Relaxed structures from a DFT study of the etch step (*O)3Si(OCH3) + HCl(g) → (*O)3SiCl + CH3OH(g) (HCl replacing OCH3) on α-cristobalite SiO2(101) with 4.9 single silanols per nm²

They can include metastable forms, forms that only their symmetry keeps from distorting, and reference structures, such as a clean host or a free molecule. Many lattices were held, and may come from another functional. Learned potentials proposed many of the starting structures, and made any amorphous part.

A slab (1 C, 1 Cl, 19 H, 64 O and 32 Si atoms), relaxed in r2SCAN+rVV10 with the first 40 atoms held:
117
Lattice="12.8567 0 0 -2.0524 12.6918 0 0 0 25" pbc="T T F"
H 7.08 2.814 6
H 3.353 5.987 6
H -0.375 9.16 6
H 8.755 12.333 6
H 1.73 0.184 6.474
H 10.859 3.357 6.474
H 7.132 6.53 6.474
H 3.405 9.703 6.474
O 5.86 1.102 7.332
O 2.133 4.275 7.332
O 11.262 7.448 7.332
O 7.535 10.621 7.332
Si 6.589 2.542 7.355
Si 2.862 5.715 7.355
Si -0.866 8.888 7.355
Si 8.264 12.061 7.355
Si 2.254 0.295 7.843
O 9.267 0.518 7.774
Si 11.383 3.467 7.843
O 5.539 3.691 7.774
Si 7.656 6.64 7.843
O 1.812 6.864 7.774
Si 3.929 9.813 7.843
O 10.941 10.037 7.774
O 0 2.816 7.898
O 9.129 5.989 7.898
O 5.402 9.162 7.898
O 1.675 12.335 7.898
Si 5.232 0.017 8.345
O 2.383 1.84 8.29
Si 1.505 3.19 8.345
O 11.512 5.013 8.29
Si 10.634 6.363 8.345
O 7.785 8.186 8.29
Si 6.907 9.536 8.345
O 4.058 11.358 8.29
O 7.806 2.577 8.414
O 4.078 5.75 8.414
O 0.351 8.923 8.414
O 9.481 12.096 8.414
Si 9.111 1.723 8.844
Si 10.774 11.236 8.848
O 10.409 2.68 8.866
Si 5.379 4.891 8.852
O 6.679 5.85 8.865
Si 1.651 8.064 8.858
O 2.953 9.023 8.865
O -0.772 12.185 8.869
O 5.232 0.616 9.85
O 1.541 3.847 9.815
O 10.676 7.022 9.815
O 6.905 10.179 9.83
O 8.957 1.139 10.343
O 5.21 4.283 10.339
O 10.501 10.654 10.326
O 1.475 7.49 10.358
O 0.181 2.127 11.236
O 9.211 5.358 11.2
Si 4.609 0.411 11.325
Si 0.902 3.577 11.266
Si 10.009 6.765 11.254
O 5.479 8.548 11.305
Si 6.289 9.945 11.299
O 1.806 11.679 11.413
O -0.159 4.747 11.611
O 8.991 7.966 11.602
O 3.609 1.628 11.671
O 5.303 11.171 11.692
Si 9.505 1.393 11.846
Si 11.084 10.814 11.827
Si 5.719 4.514 11.861
Si 1.959 7.676 11.898
O -0.315 10.136 11.877
O 10.957 0.751 12.103
O 7.191 3.893 12.105
O 3.435 7.062 12.119
O 9.617 2.961 12.195
O 5.844 6.089 12.182
O -1.596 12.371 12.219
Si 8.732 4.304 12.34
O 2.06 9.231 12.315
O 5.814 0.474 12.418
Si 12.518 1.075 12.362
O 2.072 3.643 12.379
O 11.168 6.761 12.381
Si 4.979 7.439 12.387
O 7.481 9.972 12.392
Si 1.151 10.567 12.405
Si -0.374 5.888 12.744
Si 5.12 12.373 12.747
O 8.452 0.649 12.826
Si 3.385 2.791 12.787
O 4.68 3.759 12.842
O 0.913 6.86 12.829
Si 8.783 9.085 12.754
O 10.072 10.056 12.84
O -0.11 1.725 13.835
O 8.957 4.971 13.809
O 5.198 8.007 13.892
O 0.958 11.112 13.905
H 9.867 4.933 14.142
H 0.794 1.681 14.183
O 3.004 2.167 14.233
O -0.754 5.192 14.168
H 6.106 7.966 14.22
O 8.417 8.376 14.174
O 4.885 11.808 14.281
H -0.292 4.382 14.409
H 8.84 7.532 14.372
H 1.644 11.501 14.465
H 3.645 1.615 14.71
H 6.105 10.236 14.865
H 6.858 11.861 14.964
C 5.944 11.284 15.114
H 3.845 12.359 15.063
Cl 4.875 0.125 15.898
H 5.61 11.376 16.147

A slab (1 C, 1 Cl, 19 H, 64 O and 32 Si atoms), relaxed in r2SCAN+rVV10 with the first 40 atoms held:
117
Lattice="12.8567 0 0 -2.0524 12.6918 0 0 0 25" pbc="T T F"
H 7.08 2.814 6
H 3.353 5.987 6
H -0.375 9.16 6
H 8.755 12.333 6
H 1.73 0.184 6.474
H 10.859 3.357 6.474
H 7.132 6.53 6.474
H 3.405 9.703 6.474
O 5.86 1.102 7.332
O 2.133 4.275 7.332
O 11.262 7.448 7.332
O 7.535 10.621 7.332
Si 6.589 2.542 7.355
Si 2.862 5.715 7.355
Si -0.866 8.888 7.355
Si 8.264 12.061 7.355
Si 2.254 0.295 7.843
O 9.267 0.518 7.774
Si 11.383 3.467 7.843
O 5.539 3.691 7.774
Si 7.656 6.64 7.843
O 1.812 6.864 7.774
Si 3.929 9.813 7.843
O 10.941 10.037 7.774
O 0 2.816 7.898
O 9.129 5.989 7.898
O 5.402 9.162 7.898
O 1.675 12.335 7.898
Si 5.232 0.017 8.345
O 2.383 1.84 8.29
Si 1.505 3.19 8.345
O 11.512 5.013 8.29
Si 10.634 6.363 8.345
O 7.785 8.186 8.29
Si 6.907 9.536 8.345
O 4.058 11.358 8.29
O 7.806 2.577 8.414
O 4.078 5.75 8.414
O 0.351 8.923 8.414
O 9.481 12.096 8.414
Si 10.774 11.235 8.85
Si 9.11 1.72 8.853
O 10.408 2.677 8.869
Si 5.378 4.895 8.864
O 6.684 5.848 8.864
Si 1.65 8.066 8.856
O 2.956 9.02 8.865
O -0.774 12.185 8.867
O 1.525 3.851 9.81
O 10.654 7.006 9.824
O 6.989 10.196 9.807
O 5.211 0.608 9.854
O 10.5 10.643 10.324
O 8.944 1.141 10.363
O 5.2 4.38 10.389
O 1.459 7.499 10.356
O 5.522 8.461 11.131
O 0.17 2.13 11.242
O 9.25 5.296 11.234
Si 6.303 9.874 11.211
Si 4.59 0.401 11.338
Si 0.894 3.581 11.266
Si 10.005 6.73 11.269
O 1.736 11.7 11.414
O 5.23 11.051 11.526
O -0.169 4.753 11.61
O 8.956 7.91 11.625
O 3.663 1.655 11.719
Si 11.06 10.805 11.835
Si 9.471 1.34 11.885
Si 5.673 4.57 11.934
Si 1.926 7.713 11.894
O -0.346 10.12 11.923
O 10.946 0.763 12.133
O 3.421 7.124 12.109
O 7.151 3.962 12.153
O -1.628 12.363 12.217
O 9.493 2.887 12.314
Si 4.957 7.509 12.325
O 2.041 9.264 12.308
O 5.851 0.368 12.381
Si 12.516 1.082 12.379
O 2.074 3.665 12.354
Si 8.705 4.296 12.396
O 5.795 6.138 12.358
O 11.168 6.766 12.39
O 7.42 9.923 12.375
Si 1.114 10.598 12.45
Si 5.118 12.219 12.615
Si -0.374 5.891 12.749
Si 8.745 9.057 12.749
O 8.454 0.455 12.823
Si 3.358 2.801 12.842
O 0.909 6.872 12.829
O 10.014 10.047 12.823
O 4.638 3.8 12.895
O 5.19 8.395 13.713
O -0.088 1.728 13.844
O 8.953 4.998 13.844
H 4.987 10.22 13.877
O 0.982 11.112 13.946
O 5.049 11.207 14.029
H 6.059 8.241 14.121
H 0.833 1.729 14.165
H 9.863 4.955 14.177
O -0.746 5.199 14.175
O 8.339 8.384 14.178
O 2.902 2.191 14.254
H -0.261 4.408 14.437
H 8.743 7.538 14.406
H 1.608 11.709 14.446
H 3.528 1.57 14.74
C 5.577 11.515 15.377
H 5.653 12.596 15.437
Cl 4.797 0.282 15.456
H 6.547 11.026 15.457
H 4.839 11.161 16.09

A slab (1 C, 1 Cl, 19 H, 64 O and 32 Si atoms), relaxed in r2SCAN+rVV10 with the first 40 atoms held:
117
Lattice="12.8567 0 0 -2.0524 12.6918 0 0 0 25" pbc="T T F"
H 7.08 2.814 6
H 3.353 5.987 6
H -0.375 9.16 6
H 8.755 12.333 6
H 1.73 0.184 6.474
H 10.859 3.357 6.474
H 7.132 6.53 6.474
H 3.405 9.703 6.474
O 5.86 1.102 7.332
O 2.133 4.275 7.332
O 11.262 7.448 7.332
O 7.535 10.621 7.332
Si 6.589 2.542 7.355
Si 2.862 5.715 7.355
Si -0.866 8.888 7.355
Si 8.264 12.061 7.355
Si 2.254 0.295 7.843
O 9.267 0.518 7.774
Si 11.383 3.467 7.843
O 5.539 3.691 7.774
Si 7.656 6.64 7.843
O 1.812 6.864 7.774
Si 3.929 9.813 7.843
O 10.941 10.037 7.774
O 0 2.816 7.898
O 9.129 5.989 7.898
O 5.402 9.162 7.898
O 1.675 12.335 7.898
Si 5.232 0.017 8.345
O 2.383 1.84 8.29
Si 1.505 3.19 8.345
O 11.512 5.013 8.29
Si 10.634 6.363 8.345
O 7.785 8.186 8.29
Si 6.907 9.536 8.345
O 4.058 11.358 8.29
O 7.806 2.577 8.414
O 4.078 5.75 8.414
O 0.351 8.923 8.414
O 9.481 12.096 8.414
Si 9.11 1.72 8.854
O 10.408 2.678 8.869
Si 5.378 4.895 8.865
O 6.683 5.848 8.864
Si 1.649 8.065 8.855
O 2.956 9.02 8.865
Si 10.774 11.234 8.85
O -0.774 12.185 8.867
O 1.524 3.855 9.808
O 10.655 7.007 9.823
O 6.989 10.197 9.807
O 5.209 0.61 9.853
O 10.503 10.642 10.324
O 8.95 1.142 10.364
O 5.201 4.381 10.39
O 1.459 7.496 10.355
O 5.525 8.463 11.131
O 0.18 2.13 11.244
O 9.251 5.3 11.234
Si 6.307 9.876 11.213
Si 4.595 0.404 11.339
Si 0.896 3.585 11.265
Si 10.008 6.733 11.269
O 1.745 11.701 11.423
O 5.235 11.052 11.531
O -0.171 4.752 11.612
O 8.959 7.913 11.624
O 3.666 1.656 11.725
Si 11.066 10.805 11.835
Si 9.48 1.345 11.886
Si 5.676 4.571 11.935
Si 1.928 7.709 11.892
O -0.34 10.121 11.922
O 10.955 0.77 12.137
O 3.424 7.122 12.105
O 7.153 3.962 12.152
O -1.622 12.362 12.217
O 9.498 2.893 12.314
O 2.08 3.675 12.349
Si 4.959 7.511 12.324
O 2.045 9.261 12.305
O 5.862 0.377 12.374
Si 12.527 1.083 12.383
Si 8.706 4.299 12.397
O 5.798 6.139 12.358
O 11.171 6.77 12.389
O 7.426 9.926 12.374
Si 1.121 10.595 12.452
Si 5.127 12.226 12.615
Si -0.373 5.892 12.75
Si 8.749 9.059 12.749
O 8.463 0.462 12.824
Si 3.359 2.806 12.842
O 0.913 6.868 12.829
O 10.021 10.047 12.824
O 4.642 3.801 12.897
O 5.189 8.397 13.712
O -0.071 1.728 13.846
O 8.953 5.002 13.845
H 4.99 10.235 13.889
O 0.994 11.102 13.951
O 5.064 11.221 14.033
H 6.056 8.24 14.123
H 0.851 1.736 14.165
H 9.861 4.956 14.182
O -0.748 5.202 14.176
O 8.345 8.385 14.177
O 2.891 2.201 14.253
H -0.258 4.418 14.447
H 8.748 7.537 14.403
H 1.616 11.711 14.44
H 3.519 1.581 14.739
Cl 4.803 0.304 15.435
C 5.58 11.54 15.384
H 5.754 12.61 15.4
H 6.502 10.973 15.51
H 4.795 11.284 16.089

A slab (1 C, 1 Cl, 19 H, 64 O and 32 Si atoms), relaxed in r2SCAN+rVV10 with the first 40 atoms held:
117
Lattice="12.8567 0 0 -2.0524 12.6918 0 0 0 25" pbc="T T F"
H 7.08 2.814 6
H 3.353 5.987 6
H -0.375 9.16 6
H 8.755 12.333 6
H 1.73 0.184 6.474
H 10.859 3.357 6.474
H 7.132 6.53 6.474
H 3.405 9.703 6.474
O 5.86 1.102 7.332
O 2.133 4.275 7.332
O 11.262 7.448 7.332
O 7.535 10.621 7.332
Si 6.589 2.542 7.355
Si 2.862 5.715 7.355
Si -0.866 8.888 7.355
Si 8.264 12.061 7.355
Si 2.254 0.295 7.843
O 9.267 0.518 7.774
Si 11.383 3.467 7.843
O 5.539 3.691 7.774
Si 7.656 6.64 7.843
O 1.812 6.864 7.774
Si 3.929 9.813 7.843
O 10.941 10.037 7.774
O 0 2.816 7.898
O 9.129 5.989 7.898
O 5.402 9.162 7.898
O 1.675 12.335 7.898
Si 5.232 0.017 8.345
O 2.383 1.84 8.29
Si 1.505 3.19 8.345
O 11.512 5.013 8.29
Si 10.634 6.363 8.345
O 7.785 8.186 8.29
Si 6.907 9.536 8.345
O 4.058 11.358 8.29
O 7.806 2.577 8.414
O 4.078 5.75 8.414
O 0.351 8.923 8.414
O 9.481 12.096 8.414
Si 5.382 4.896 8.845
Si 9.104 1.717 8.855
O 10.409 2.673 8.866
O 6.682 5.853 8.865
Si 1.651 8.066 8.852
O 2.953 9.021 8.866
Si 10.775 11.236 8.851
O -0.776 12.189 8.867
O 5.251 0.623 9.837
O 1.549 3.791 9.847
O 10.679 7.004 9.821
O 6.889 10.236 9.806
O 5.209 4.33 10.346
O 1.47 7.479 10.349
O 10.535 10.64 10.335
O 8.9 1.142 10.35
O 9.306 5.246 11.204
O 5.451 8.546 11.151
O 1.617 11.669 11.2
Si 4.566 0.327 11.265
O 0.135 2.088 11.264
Si 0.917 3.508 11.305
Si 10.034 6.692 11.259
Si 6.231 9.98 11.255
O 3.659 1.613 11.636
O 8.965 7.85 11.611
O -0.099 4.716 11.659
O 5.228 11.123 11.761
Si 9.414 1.291 11.878
Si 5.715 4.557 11.865
Si 1.947 7.699 11.881
Si 11.041 10.778 11.866
O -0.363 10.103 12.035
O 10.895 0.677 12.052
O 7.184 3.943 12.108
O 3.432 7.105 12.13
O 5.833 6.135 12.227
O 9.528 2.849 12.304
Si 4.98 7.498 12.287
O 2.054 9.266 12.254
O 7.433 9.889 12.341
Si 1.142 10.604 12.335
O -1.659 12.332 12.283
O 5.672 0.15 12.41
Si 12.433 1.031 12.366
Si 8.741 4.253 12.365
O 11.198 6.733 12.38
O 2.06 3.497 12.454
Si 8.724 9.005 12.717
O 8.419 0.473 12.844
Si 3.45 2.732 12.791
O 4.665 3.8 12.822
Si -0.339 5.878 12.762
O 0.927 6.882 12.835
O 10.002 9.986 12.826
Si 5.025 12.266 13.001
O 5.287 8.242 13.74
O 8.965 4.988 13.807
O 1.201 11.252 13.817
O -0.263 1.686 13.852
H 5.247 9.938 13.857
H 6.185 8.056 14.069
O 8.318 8.295 14.139
H 1.933 11.826 14.071
H 9.865 4.936 14.161
O -0.703 5.204 14.201
O 5.314 10.888 14.166
H 0.574 1.511 14.297
O 3.28 2.06 14.257
H 8.69 7.417 14.299
H -0.279 4.365 14.412
H 4.099 1.739 14.664
Cl 6.435 0.651 14.922
H 6.753 10.07 15.389
C 6.104 10.946 15.395
H 6.694 11.857 15.368
H 5.429 10.953 16.246

A slab (1 C, 1 Cl, 19 H, 64 O and 32 Si atoms), relaxed in r2SCAN+rVV10 with the first 40 atoms held:
117
Lattice="12.8567 0 0 -2.0524 12.6918 0 0 0 25" pbc="T T F"
H 7.08 2.814 6
H 3.353 5.987 6
H -0.375 9.16 6
H 8.755 12.333 6
H 1.73 0.184 6.474
H 10.859 3.357 6.474
H 7.132 6.53 6.474
H 3.405 9.703 6.474
O 5.86 1.102 7.332
O 2.133 4.275 7.332
O 11.262 7.448 7.332
O 7.535 10.621 7.332
Si 6.589 2.542 7.355
Si 2.862 5.715 7.355
Si -0.866 8.888 7.355
Si 8.264 12.061 7.355
Si 2.254 0.295 7.843
O 9.267 0.518 7.774
Si 11.383 3.467 7.843
O 5.539 3.691 7.774
Si 7.656 6.64 7.843
O 1.812 6.864 7.774
Si 3.929 9.813 7.843
O 10.941 10.037 7.774
O 0 2.816 7.898
O 9.129 5.989 7.898
O 5.402 9.162 7.898
O 1.675 12.335 7.898
Si 5.232 0.017 8.345
O 2.383 1.84 8.29
Si 1.505 3.19 8.345
O 11.512 5.013 8.29
Si 10.634 6.363 8.345
O 7.785 8.186 8.29
Si 6.907 9.536 8.345
O 4.058 11.358 8.29
O 7.806 2.577 8.414
O 4.078 5.75 8.414
O 0.351 8.923 8.414
O 9.481 12.096 8.414
Si 9.109 1.723 8.849
O 10.41 2.677 8.865
Si 5.378 4.891 8.854
O 6.68 5.847 8.865
Si 1.648 8.064 8.854
O 2.953 9.019 8.867
Si 10.779 11.238 8.853
O -0.772 12.191 8.867
O 5.26 0.642 9.833
O 1.538 3.839 9.819
O 10.673 7.016 9.815
O 6.9 10.156 9.84
O 5.187 4.302 10.347
O 1.43 7.492 10.349
O 10.56 10.673 10.349
O 8.934 1.161 10.355
O 0.122 2.136 11.218
O 9.181 5.36 11.191
Si 9.985 6.769 11.247
Si 4.599 0.383 11.277
Si 0.874 3.571 11.259
O 5.441 8.519 11.303
Si 6.268 9.91 11.305
O 1.779 11.65 11.259
O 3.574 1.584 11.616
O -0.169 4.754 11.599
O 8.981 7.981 11.582
O 5.286 11.151 11.671
Si 9.43 1.404 11.878
Si 5.665 4.515 11.882
Si 1.917 7.662 11.886
Si 11.061 10.855 11.879
O 10.891 0.779 12.14
O 7.145 3.912 12.119
O 3.38 7.02 12.081
O -0.32 10.231 12.059
O 9.548 2.97 12.25
Si 8.682 4.331 12.345
O 5.773 6.08 12.253
O 2.046 9.222 12.298
O -1.661 12.416 12.283
O 5.765 0.417 12.405
Si 12.447 1.122 12.374
O 2.038 3.6 12.383
O 11.138 6.75 12.381
Si 4.906 7.439 12.398
O 7.431 9.893 12.419
Si 1.214 10.603 12.37
Si 3.349 2.726 12.747
Si -0.406 5.88 12.743
O 8.368 0.646 12.837
O 4.629 3.708 12.832
O 0.866 6.874 12.834
Si 8.768 9.061 12.785
O 10.034 10.07 12.846
Si 5.073 12.317 12.765
O -0.17 1.832 13.824
O 8.899 5.053 13.796
O 1.362 11.296 13.839
O 4.993 8.041 13.895
H 0.744 1.806 14.149
H 9.802 5.011 14.146
H 8.662 7.271 14.117
O 2.979 2.015 14.168
O -0.768 5.153 14.156
O 8.561 8.232 14.172
H 5.833 8.382 14.222
H 3.365 1.149 14.342
H -0.417 4.266 14.298
H 2.168 11.084 14.326
Cl 4.811 11.512 14.616
H 10.36 0.046 14.929
H 9.88 11.913 14.971
O 8.167 10.73 15.171
C 8.874 11.939 15.409
H 8.65 9.997 15.566
H 8.956 12.164 16.479

A slab (1 C, 1 Cl, 19 H, 64 O and 32 Si atoms), relaxed in r2SCAN+rVV10 with the first 40 atoms held:
117
Lattice="12.8567 0 0 -2.0524 12.6918 0 0 0 25" pbc="T T F"
H 7.08 2.814 6
H 3.353 5.987 6
H -0.375 9.16 6
H 8.755 12.333 6
H 1.73 0.184 6.474
H 10.859 3.357 6.474
H 7.132 6.53 6.474
H 3.405 9.703 6.474
O 5.86 1.102 7.332
O 2.133 4.275 7.332
O 11.262 7.448 7.332
O 7.535 10.621 7.332
Si 6.589 2.542 7.355
Si 2.862 5.715 7.355
Si -0.866 8.888 7.355
Si 8.264 12.061 7.355
Si 2.254 0.295 7.843
O 9.267 0.518 7.774
Si 11.383 3.467 7.843
O 5.539 3.691 7.774
Si 7.656 6.64 7.843
O 1.812 6.864 7.774
Si 3.929 9.813 7.843
O 10.941 10.037 7.774
O 0 2.816 7.898
O 9.129 5.989 7.898
O 5.402 9.162 7.898
O 1.675 12.335 7.898
Si 5.232 0.017 8.345
O 2.383 1.84 8.29
Si 1.505 3.19 8.345
O 11.512 5.013 8.29
Si 10.634 6.363 8.345
O 7.785 8.186 8.29
Si 6.907 9.536 8.345
O 4.058 11.358 8.29
O 7.806 2.577 8.414
O 4.078 5.75 8.414
O 0.351 8.923 8.414
O 9.481 12.096 8.414
Si 9.111 1.723 8.845
Si 10.774 11.236 8.848
O 10.409 2.68 8.866
Si 5.379 4.891 8.852
O 6.679 5.85 8.865
Si 1.65 8.064 8.858
O 2.953 9.023 8.865
O -0.772 12.185 8.869
O 1.542 3.846 9.815
O 10.677 7.021 9.815
O 6.905 10.178 9.83
O 5.232 0.615 9.851
O 8.956 1.143 10.346
O 5.211 4.285 10.34
O 10.499 10.656 10.326
O 1.471 7.489 10.357
O 0.184 2.122 11.233
O 9.214 5.352 11.198
Si 4.609 0.406 11.325
Si 0.903 3.573 11.266
Si 10.01 6.76 11.253
O 5.479 8.544 11.303
Si 6.289 9.941 11.3
O 1.805 11.675 11.409
O -0.16 4.74 11.609
O 8.989 7.958 11.601
O 3.611 1.624 11.673
O 5.304 11.165 11.695
Si 9.503 1.392 11.85
Si 11.082 10.812 11.827
Si 5.718 4.515 11.863
Si 1.956 7.672 11.896
O -0.316 10.134 11.873
O 10.956 0.752 12.104
O 7.19 3.895 12.108
O 3.433 7.058 12.113
O 9.613 2.958 12.208
O 5.842 6.089 12.189
O -1.6 12.368 12.226
Si 8.731 4.305 12.342
O 2.058 9.228 12.315
O 5.813 0.466 12.421
Si 12.517 1.074 12.362
O 2.071 3.638 12.379
O 11.169 6.757 12.381
Si 4.975 7.439 12.386
O 7.482 9.966 12.392
Si 1.15 10.564 12.403
Si -0.375 5.882 12.742
O 8.451 0.644 12.828
Si 3.385 2.787 12.788
O 4.679 3.757 12.843
O 0.912 6.854 12.828
Si 8.783 9.078 12.754
O 10.072 10.05 12.84
Si 5.12 12.367 12.75
O -0.11 1.732 13.833
O 8.957 4.982 13.808
O 5.183 8.014 13.89
O 0.955 11.11 13.902
H 9.866 4.942 14.142
H 0.793 1.686 14.181
O 3.004 2.165 14.234
O -0.751 5.181 14.165
H 6.087 7.974 14.227
O 8.421 8.364 14.173
H 8.81 7.499 14.345
O 4.884 11.801 14.284
H -0.312 4.351 14.382
H 1.639 11.494 14.466
H 3.642 1.608 14.71
H 6.173 10.267 14.824
H 6.827 11.922 15.036
C 5.944 11.288 15.123
H 3.839 12.349 15.064
Cl 4.865 0.106 15.899
H 5.571 11.302 16.146

A slab (1 C, 1 Cl, 19 H, 64 O and 32 Si atoms), relaxed in r2SCAN+rVV10 with the first 40 atoms held:
117
Lattice="12.8567 0 0 -2.0524 12.6918 0 0 0 25" pbc="T T F"
H 7.08 2.814 6
H 3.353 5.987 6
H -0.375 9.16 6
H 8.755 12.333 6
H 1.73 0.184 6.474
H 10.859 3.357 6.474
H 7.132 6.53 6.474
H 3.405 9.703 6.474
O 5.86 1.102 7.332
O 2.133 4.275 7.332
O 11.262 7.448 7.332
O 7.535 10.621 7.332
Si 6.589 2.542 7.355
Si 2.862 5.715 7.355
Si -0.866 8.888 7.355
Si 8.264 12.061 7.355
Si 2.254 0.295 7.843
O 9.267 0.518 7.774
Si 11.383 3.467 7.843
O 5.539 3.691 7.774
Si 7.656 6.64 7.843
O 1.812 6.864 7.774
Si 3.929 9.813 7.843
O 10.941 10.037 7.774
O 0 2.816 7.898
O 9.129 5.989 7.898
O 5.402 9.162 7.898
O 1.675 12.335 7.898
Si 5.232 0.017 8.345
O 2.383 1.84 8.29
Si 1.505 3.19 8.345
O 11.512 5.013 8.29
Si 10.634 6.363 8.345
O 7.785 8.186 8.29
Si 6.907 9.536 8.345
O 4.058 11.358 8.29
O 7.806 2.577 8.414
O 4.078 5.75 8.414
O 0.351 8.923 8.414
O 9.481 12.096 8.414
Si 9.111 1.722 8.847
Si 10.776 11.237 8.849
O 10.409 2.68 8.865
Si 5.379 4.89 8.852
O 6.679 5.849 8.865
Si 1.65 8.065 8.854
O 2.953 9.022 8.867
O -0.773 12.188 8.868
O 5.24 0.636 9.839
O 1.537 3.841 9.817
O 10.676 7.016 9.817
O 6.897 10.173 9.833
O 8.954 1.146 10.349
O 5.201 4.286 10.34
O 10.529 10.655 10.334
O 1.458 7.489 10.352
O 0.154 2.124 11.232
O 9.207 5.344 11.196
Si 4.593 0.405 11.3
Si 0.888 3.568 11.263
Si 10.001 6.754 11.251
O 5.471 8.533 11.302
Si 6.273 9.938 11.302
O 1.761 11.678 11.298
O -0.167 4.744 11.602
O 8.981 7.955 11.592
O 3.586 1.616 11.653
O 5.282 11.153 11.697
Si 11.073 10.823 11.849
Si 9.471 1.385 11.866
Si 5.698 4.507 11.867
Si 1.942 7.666 11.889
O -0.319 10.159 11.968
O 10.929 0.754 12.13
O 7.174 3.895 12.108
O 3.417 7.052 12.108
O 9.587 2.952 12.228
O 5.82 6.08 12.201
O -1.625 12.379 12.249
Si 8.713 4.305 12.344
O 2.047 9.224 12.31
O 5.777 0.44 12.408
Si 12.49 1.087 12.373
O 2.053 3.626 12.38
O 11.157 6.753 12.384
Si 4.958 7.434 12.386
O 7.467 9.956 12.394
Si 1.189 10.592 12.358
Si -0.386 5.878 12.741
O 8.41 0.633 12.827
Si 3.366 2.767 12.782
O 4.659 3.74 12.838
O 0.895 6.862 12.829
Si 8.769 9.068 12.75
O 10.053 10.048 12.841
Si 5.078 12.344 12.772
O -0.122 1.758 13.836
O 8.934 5.002 13.803
O 1.3 11.32 13.8
O 5.147 8.011 13.891
H 9.838 4.949 14.149
H 0.792 1.73 14.164
O 2.976 2.134 14.219
O -0.75 5.171 14.163
H 6.05 7.994 14.234
O 8.424 8.338 14.165
H 8.761 7.442 14.291
O 4.831 11.785 14.291
H -0.335 4.322 14.356
H 1.354 10.81 14.611
H 3.596 1.554 14.693
H 6.108 10.258 14.878
C 5.879 11.29 15.144
H 6.773 11.911 15.051
H 3.705 12.508 15.193
Cl 4.959 0.393 16.098
H 5.507 11.332 16.168

A slab (1 C, 1 Cl, 19 H, 64 O and 32 Si atoms), relaxed in r2SCAN+rVV10 with the first 40 atoms held:
117
Lattice="12.8567 0 0 -2.0524 12.6918 0 0 0 25" pbc="T T F"
H 7.08 2.814 6
H 3.353 5.987 6
H -0.375 9.16 6
H 8.755 12.333 6
H 1.73 0.184 6.474
H 10.859 3.357 6.474
H 7.132 6.53 6.474
H 3.405 9.703 6.474
O 5.86 1.102 7.332
O 2.133 4.275 7.332
O 11.262 7.448 7.332
O 7.535 10.621 7.332
Si 6.589 2.542 7.355
Si 2.862 5.715 7.355
Si -0.866 8.888 7.355
Si 8.264 12.061 7.355
Si 2.254 0.295 7.843
O 9.267 0.518 7.774
Si 11.383 3.467 7.843
O 5.539 3.691 7.774
Si 7.656 6.64 7.843
O 1.812 6.864 7.774
Si 3.929 9.813 7.843
O 10.941 10.037 7.774
O 0 2.816 7.898
O 9.129 5.989 7.898
O 5.402 9.162 7.898
O 1.675 12.335 7.898
Si 5.232 0.017 8.345
O 2.383 1.84 8.29
Si 1.505 3.19 8.345
O 11.512 5.013 8.29
Si 10.634 6.363 8.345
O 7.785 8.186 8.29
Si 6.907 9.536 8.345
O 4.058 11.358 8.29
O 7.806 2.577 8.414
O 4.078 5.75 8.414
O 0.351 8.923 8.414
O 9.481 12.096 8.414
Si 9.109 1.723 8.845
Si 5.379 4.89 8.849
Si 10.774 11.238 8.849
O 10.41 2.678 8.865
O 6.678 5.85 8.865
Si 1.651 8.066 8.86
O 2.954 9.022 8.866
O -0.772 12.185 8.869
O 5.274 0.634 9.833
O 1.548 3.81 9.836
O 10.684 7.016 9.815
O 6.875 10.177 9.836
O 8.935 1.145 10.341
O 5.201 4.266 10.328
O 10.499 10.675 10.337
O 1.474 7.511 10.369
O 0.145 2.085 11.232
O 9.224 5.325 11.18
Si 10.016 6.736 11.25
Si 4.616 0.371 11.277
Si 0.903 3.518 11.283
O 5.499 8.509 11.315
Si 6.284 9.923 11.319
O 1.787 11.642 11.26
O 3.585 1.572 11.603
O -0.132 4.706 11.635
O 8.991 7.929 11.598
Si 5.713 4.478 11.85
Si 11.064 10.806 11.846
O 5.274 11.107 11.775
Si 9.458 1.378 11.854
Si 1.948 7.677 11.913
O -0.322 10.154 11.898
O 10.907 0.71 12.086
O 7.191 3.87 12.081
O 3.427 7.072 12.136
O 9.614 2.942 12.22
O 5.82 6.047 12.186
Si 8.728 4.288 12.33
Si 1.166 10.597 12.342
O -1.631 12.357 12.296
O 5.771 0.404 12.408
Si 12.455 1.056 12.366
O 2.053 3.515 12.424
O 11.177 6.725 12.374
Si 4.982 7.41 12.398
O 2.03 9.232 12.363
O 7.494 9.944 12.388
O 8.384 0.664 12.818
Si 3.409 2.697 12.761
O 4.675 3.698 12.815
Si -0.368 5.857 12.754
O 0.909 6.845 12.835
Si 8.779 9.041 12.757
O 10.073 10.01 12.846
Si 5.09 12.336 12.812
O -0.218 1.751 13.831
O 8.931 4.995 13.786
O 1.216 11.252 13.826
O 5.199 7.954 13.907
H 0.96 12.175 13.934
H 3.86 10.132 14.077
H 0.646 1.656 14.25
O 3.164 1.955 14.19
H 9.825 4.934 14.154
O -0.741 5.163 14.18
H 6.114 8.055 14.206
O 8.417 8.307 14.163
H 8.738 7.405 14.286
H -0.361 4.296 14.361
O 4.976 11.886 14.377
H 3.944 1.828 14.76
C 4.203 10.778 14.884
H 6.468 0.502 15.218
H 3.341 11.167 15.426
H 4.844 10.204 15.552
Cl 5.88 1.502 15.877
